Relaxed structures from a DFT study of W(CH3) adsorbed on W(110)

They can include metastable forms and reference structures, such as a clean host or a free molecule. Learned potentials proposed many of the starting structures, and made any amorphous part.

A slab (CH3W65), relaxed in rev-vdW-DF2 with the first 32 atoms held:
69
Lattice="10.9878 0 0 -3.6626 10.3594 0 0 0 25" pbc="T T F"
W 0 0 6
W 2.747 0 6
W 5.494 0 6
W 8.241 0 6
W -0.916 2.59 6
W 1.831 2.59 6
W 4.578 2.59 6
W 7.325 2.59 6
W -1.831 5.18 6
W 0.916 5.18 6
W 3.663 5.18 6
W 6.41 5.18 6
W -2.747 7.769 6
W 0 7.769 6
W 2.747 7.769 6
W 5.494 7.769 6
W 0.916 1.295 8.243
W 3.663 1.295 8.243
W 6.41 1.295 8.243
W 9.156 1.295 8.243
W 0 3.885 8.243
W 2.747 3.885 8.243
W 5.494 3.885 8.243
W 8.241 3.885 8.243
W -0.916 6.475 8.243
W 1.831 6.475 8.243
W 4.578 6.475 8.243
W 7.325 6.475 8.243
W -1.831 9.064 8.243
W 0.916 9.064 8.243
W 3.663 9.064 8.243
W 6.41 9.064 8.243
W 2.747 0 10.476
W 5.498 0.008 10.492
W 8.241 0 10.49
W -0.9 2.579 10.497
W 1.837 2.596 10.492
W 4.598 2.618 10.458
W 7.338 2.587 10.491
W -1.824 5.168 10.491
W 0.916 5.18 10.49
W 3.655 5.191 10.491
W 6.41 5.18 10.493
W 8.221 7.741 10.457
W -0.006 7.764 10.492
W 2.732 7.781 10.497
W 5.481 7.773 10.491
W 7.322 10.351 10.492
W 3.71 1.362 12.647
W 5.498 3.89 12.635
W 7.322 6.47 12.634
W -1.878 8.998 12.648
W 6.447 1.29 12.663
W 9.18 1.295 12.666
W 0.008 3.863 12.666
W 2.729 3.918 12.662
W 8.248 3.88 12.658
W -0.898 6.441 12.663
W 1.824 6.495 12.666
W 4.572 6.48 12.657
W 3.641 9.065 12.666
W 6.373 9.07 12.662
W 0.967 1.259 12.764
W 0.867 9.099 12.766
W -0.915 10.358 14.522
C 2.691 0.009 16.649
H 2.725 1.041 17.04
H -0.091 9.818 17.03
H -1.884 9.872 17.022

A slab (CH3W65), relaxed in rev-vdW-DF2 with the first 32 atoms held:
69
Lattice="10.9878 0 0 -3.6626 10.3594 0 0 0 25" pbc="T T F"
W 0 0 6
W 2.747 0 6
W 5.494 0 6
W 8.241 0 6
W -0.916 2.59 6
W 1.831 2.59 6
W 4.578 2.59 6
W 7.325 2.59 6
W -1.831 5.18 6
W 0.916 5.18 6
W 3.663 5.18 6
W 6.41 5.18 6
W -2.747 7.769 6
W 0 7.769 6
W 2.747 7.769 6
W 5.494 7.769 6
W 0.916 1.295 8.243
W 3.663 1.295 8.243
W 6.41 1.295 8.243
W 9.156 1.295 8.243
W 0 3.885 8.243
W 2.747 3.885 8.243
W 5.494 3.885 8.243
W 8.241 3.885 8.243
W -0.916 6.475 8.243
W 1.831 6.475 8.243
W 4.578 6.475 8.243
W 7.325 6.475 8.243
W -1.831 9.064 8.243
W 0.916 9.064 8.243
W 3.663 9.064 8.243
W 6.41 9.064 8.243
W 0 0 10.49
W 2.739 0.011 10.491
W 5.494 0 10.493
W 1.816 2.601 10.497
W 4.565 2.593 10.491
W 7.305 2.562 10.458
W 10.066 2.584 10.492
W -1.831 5.18 10.476
W 0.919 5.188 10.492
W 3.663 5.18 10.49
W 6.406 5.172 10.492
W -2.741 7.776 10.492
W 0.02 7.798 10.457
W 2.76 7.766 10.491
W 5.509 7.759 10.497
W 4.586 10.348 10.491
W 6.406 1.29 12.635
W 8.194 3.818 12.648
W -0.869 6.541 12.648
W 0.919 9.07 12.634
W 0.907 1.317 12.666
W 3.655 1.3 12.658
W 9.174 1.262 12.662
W 2.724 3.885 12.666
W 5.456 3.891 12.663
W 1.868 6.469 12.662
W 4.6 6.474 12.666
W 6.417 9.044 12.666
W -1.849 9.098 12.663
W 3.67 9.06 12.658
W -0.052 3.921 12.765
W 7.374 6.44 12.766
W -1.833 5.182 14.522
C -1.787 5.17 16.648
H 9.054 4.15 17.047
H -0.829 5.569 17.023
H 8.382 5.814 17.02

A slab (CH3W65), relaxed in rev-vdW-DF2 with the first 32 atoms held:
69
Lattice="10.9878 0 0 -3.6626 10.3594 0 0 0 25" pbc="T T F"
W 0 0 6
W 2.747 0 6
W 5.494 0 6
W 8.241 0 6
W -0.916 2.59 6
W 1.831 2.59 6
W 4.578 2.59 6
W 7.325 2.59 6
W -1.831 5.18 6
W 0.916 5.18 6
W 3.663 5.18 6
W 6.41 5.18 6
W -2.747 7.769 6
W 0 7.769 6
W 2.747 7.769 6
W 5.494 7.769 6
W 0.916 1.295 8.243
W 3.663 1.295 8.243
W 6.41 1.295 8.243
W 9.156 1.295 8.243
W 0 3.885 8.243
W 2.747 3.885 8.243
W 5.494 3.885 8.243
W 8.241 3.885 8.243
W -0.916 6.475 8.243
W 1.831 6.475 8.243
W 4.578 6.475 8.243
W 7.325 6.475 8.243
W -1.831 9.064 8.243
W 0.916 9.064 8.243
W 3.663 9.064 8.243
W 6.41 9.064 8.243
W 8.225 0.011 10.497
W 10.975 0.003 10.491
W -0.916 2.59 10.49
W 1.828 2.582 10.492
W 4.578 2.59 10.476
W 7.329 2.598 10.492
W -1.818 5.176 10.491
W 0.931 5.169 10.497
W 3.669 5.186 10.492
W 6.429 5.207 10.458
W -2.747 7.769 10.493
W 0.008 7.758 10.491
W 2.747 7.769 10.49
W 5.487 7.781 10.491
W -0.935 10.331 10.457
W 1.825 10.353 10.492
W 3.615 1.228 12.647
W 5.541 3.951 12.648
W 7.329 6.479 12.635
W -1.835 9.059 12.634
W 0.878 1.301 12.662
W 9.134 1.295 12.667
W 0.023 3.884 12.666
W 8.278 3.879 12.663
W -0.908 6.469 12.658
W 1.839 6.453 12.666
W 4.561 6.508 12.662
W 0.934 9.031 12.663
W 3.655 9.085 12.666
W 6.403 9.069 12.658
W 6.36 1.33 12.766
W 2.799 3.848 12.765
W 4.576 2.589 14.521
C 4.518 2.608 16.648
H 5.345 1.982 17.031
H 3.563 2.196 17.019
H 4.643 3.634 17.038

A slab (CH3W65), relaxed in rev-vdW-DF2 with the first 32 atoms held:
69
Lattice="10.9878 0 0 -3.6626 10.3594 0 0 0 25" pbc="T T F"
W 0 0 6
W 2.747 0 6
W 5.494 0 6
W 8.241 0 6
W -0.916 2.59 6
W 1.831 2.59 6
W 4.578 2.59 6
W 7.325 2.59 6
W -1.831 5.18 6
W 0.916 5.18 6
W 3.663 5.18 6
W 6.41 5.18 6
W -2.747 7.769 6
W 0 7.769 6
W 2.747 7.769 6
W 5.494 7.769 6
W 0.916 1.295 8.243
W 3.663 1.295 8.243
W 6.41 1.295 8.243
W 9.156 1.295 8.243
W 0 3.885 8.243
W 2.747 3.885 8.243
W 5.494 3.885 8.243
W 8.241 3.885 8.243
W -0.916 6.475 8.243
W 1.831 6.475 8.243
W 4.578 6.475 8.243
W 7.325 6.475 8.243
W -1.831 9.064 8.243
W 0.916 9.064 8.243
W 3.663 9.064 8.243
W 6.41 9.064 8.243
W 2.736 0.002 10.49
W 8.232 0.001 10.499
W 10.97 0.013 10.496
W 1.832 2.589 10.49
W 4.575 2.577 10.486
W 7.335 2.583 10.481
W 10.068 2.598 10.499
W -1.817 5.205 10.457
W 0.925 5.175 10.494
W 3.673 5.172 10.495
W 6.421 5.188 10.486
W -0.001 7.77 10.496
W 2.755 7.763 10.494
W 5.495 7.769 10.49
W 8.236 7.779 10.49
W 1.811 10.337 10.457
W 0.911 1.306 12.647
W -0.917 6.475 12.638
W 0.915 9.067 12.638
W 6.398 9.064 12.648
W 3.645 1.31 12.665
W 6.386 1.268 12.681
W 0.026 3.895 12.655
W 2.766 3.892 12.668
W 5.51 3.874 12.711
W 8.259 3.916 12.681
W 1.831 6.475 12.666
W 4.579 6.454 12.668
W 7.305 6.487 12.665
W 3.662 9.037 12.655
W -1.84 9.07 12.652
W 9.137 1.308 12.811
W 7.283 2.62 14.573
H 9.808 0.836 14.791
C 8.95 1.442 15.24
H 8.407 0.705 15.863
H 9.463 2.202 15.862

A slab (CH3W65), relaxed in rev-vdW-DF2 with the first 32 atoms held:
69
Lattice="10.9878 0 0 -3.6626 10.3594 0 0 0 25" pbc="T T F"
W 0 0 6
W 2.747 0 6
W 5.494 0 6
W 8.241 0 6
W -0.916 2.59 6
W 1.831 2.59 6
W 4.578 2.59 6
W 7.325 2.59 6
W -1.831 5.18 6
W 0.916 5.18 6
W 3.663 5.18 6
W 6.41 5.18 6
W -2.747 7.769 6
W 0 7.769 6
W 2.747 7.769 6
W 5.494 7.769 6
W 0.916 1.295 8.243
W 3.663 1.295 8.243
W 6.41 1.295 8.243
W 9.156 1.295 8.243
W 0 3.885 8.243
W 2.747 3.885 8.243
W 5.494 3.885 8.243
W 8.241 3.885 8.243
W -0.916 6.475 8.243
W 1.831 6.475 8.243
W 4.578 6.475 8.243
W 7.325 6.475 8.243
W -1.831 9.064 8.243
W 0.916 9.064 8.243
W 3.663 9.064 8.243
W 6.41 9.064 8.243
W 2.737 0.002 10.491
W 8.228 0.008 10.501
W 10.978 0.004 10.49
W -0.915 2.589 10.492
W 1.829 2.591 10.487
W 4.578 2.566 10.485
W 7.302 2.585 10.483
W -1.809 5.204 10.454
W 0.923 5.178 10.489
W 3.67 5.175 10.492
W 6.423 5.19 10.487
W 0.004 7.776 10.496
W 2.752 7.762 10.489
W 5.493 7.769 10.491
W 8.235 7.777 10.492
W 1.826 10.343 10.479
W 3.645 1.296 12.649
W 8.29 3.923 12.649
W -0.921 6.469 12.639
W 3.676 9.031 12.643
W 0.909 9.058 12.632
W 0.893 1.294 12.662
W 9.163 1.323 12.684
W 0.033 3.88 12.672
W 2.723 3.887 12.671
W 5.45 3.901 12.727
W 1.829 6.468 12.662
W 4.569 6.469 12.675
W 7.309 6.469 12.675
W -1.845 9.063 12.655
W 6.403 9.085 12.659
W 6.392 1.304 12.785
W 6.945 3.041 14.575
H 6.466 0.018 14.831
C 6.86 0.968 15.267
H 7.84 0.713 15.706
H 6.125 1.198 16.072
